Relaxed structures: F-43m CdS(110) on P63/mmc MoSe2(0001)

4 cells of CdS(110) on 10 of MoSe2(0001), with [001] along [1-100]; the film is strained by −0.2% and −2.2% in the plane and +1.5% along its normal. The learned potential PET-MAD placed the film on the substrate, for up to three pairs of terminations. DFT then relaxed up to 6 Å on each side of the interface, with the rest of the substrate held and the rest of the film rigid, and the same atoms of each slab alone.

The strained slab of F-43m CdS(110) alone (44 Cd and 44 S atoms), relaxed in r2SCAN+rVV10:
88
Lattice="0 5.733 0 -16.5498 0 0 0 0 34.56" pbc="T T F"
S -13.796 0.3 6.622
S -9.659 0.295 6.623
S -5.52 0.297 6.622
S -1.383 0.296 6.624
Cd -15.865 1.45 7.27
Cd -11.726 1.448 7.271
Cd -7.59 1.446 7.271
Cd -3.452 1.448 7.27
Cd -13.797 4.731 8.763
Cd -9.66 4.728 8.766
Cd -5.521 4.731 8.765
Cd -1.385 4.735 8.77
S -15.867 3.283 8.939
S -11.729 3.282 8.94
S -7.59 3.281 8.939
S -3.453 3.281 8.94
S -13.797 0.381 10.94
S -9.659 0.382 10.941
S -5.523 0.382 10.941
S -1.385 0.383 10.941
Cd -15.865 1.837 11.024
Cd -11.728 1.834 11.025
Cd -7.59 1.836 11.024
Cd -3.454 1.836 11.024
S -15.867 3.292 13.073
S -11.729 3.292 13.073
S -7.592 3.292 13.073
S -3.454 3.292 13.073
Cd -13.798 4.747 13.073
Cd -9.661 4.747 13.073
Cd -5.523 4.747 13.073
Cd -1.386 4.747 13.073
S -13.798 0.425 15.177
S -9.661 0.425 15.177
S -5.523 0.425 15.177
S -1.386 0.425 15.177
Cd -15.867 1.881 15.177
Cd -11.729 1.881 15.177
Cd -7.592 1.881 15.177
Cd -3.454 1.881 15.177
S -15.867 3.292 17.281
S -11.729 3.292 17.281
S -7.592 3.292 17.281
S -3.454 3.292 17.281
Cd -13.798 4.747 17.281
Cd -9.661 4.747 17.281
Cd -5.523 4.747 17.281
Cd -1.386 4.747 17.281
S -13.798 0.425 19.384
S -9.661 0.425 19.384
S -5.523 0.425 19.384
S -1.386 0.425 19.384
Cd -15.867 1.881 19.384
Cd -11.729 1.881 19.384
Cd -7.592 1.881 19.384
Cd -3.454 1.881 19.384
S -15.867 3.292 21.488
S -11.729 3.292 21.488
S -7.592 3.292 21.488
S -3.454 3.292 21.488
Cd -13.798 4.747 21.488
Cd -9.661 4.747 21.488
Cd -5.523 4.747 21.488
Cd -1.386 4.747 21.488
Cd -15.863 1.833 23.533
Cd -11.726 1.833 23.533
Cd -7.588 1.833 23.533
Cd -3.451 1.833 23.533
S -13.794 0.379 23.624
S -9.657 0.379 23.624
S -5.519 0.379 23.624
S -1.382 0.379 23.624
S -15.862 3.276 25.621
S -11.725 3.276 25.621
S -7.587 3.276 25.621
S -3.45 3.276 25.621
Cd -13.794 4.723 25.795
Cd -9.656 4.723 25.795
Cd -5.519 4.723 25.795
Cd -1.382 4.723 25.795
Cd -15.861 1.441 27.288
Cd -11.724 1.441 27.288
Cd -7.586 1.441 27.288
Cd -3.449 1.441 27.288
S -13.791 0.292 27.938
S -9.654 0.292 27.938
S -5.516 0.292 27.938
S -1.379 0.292 27.938
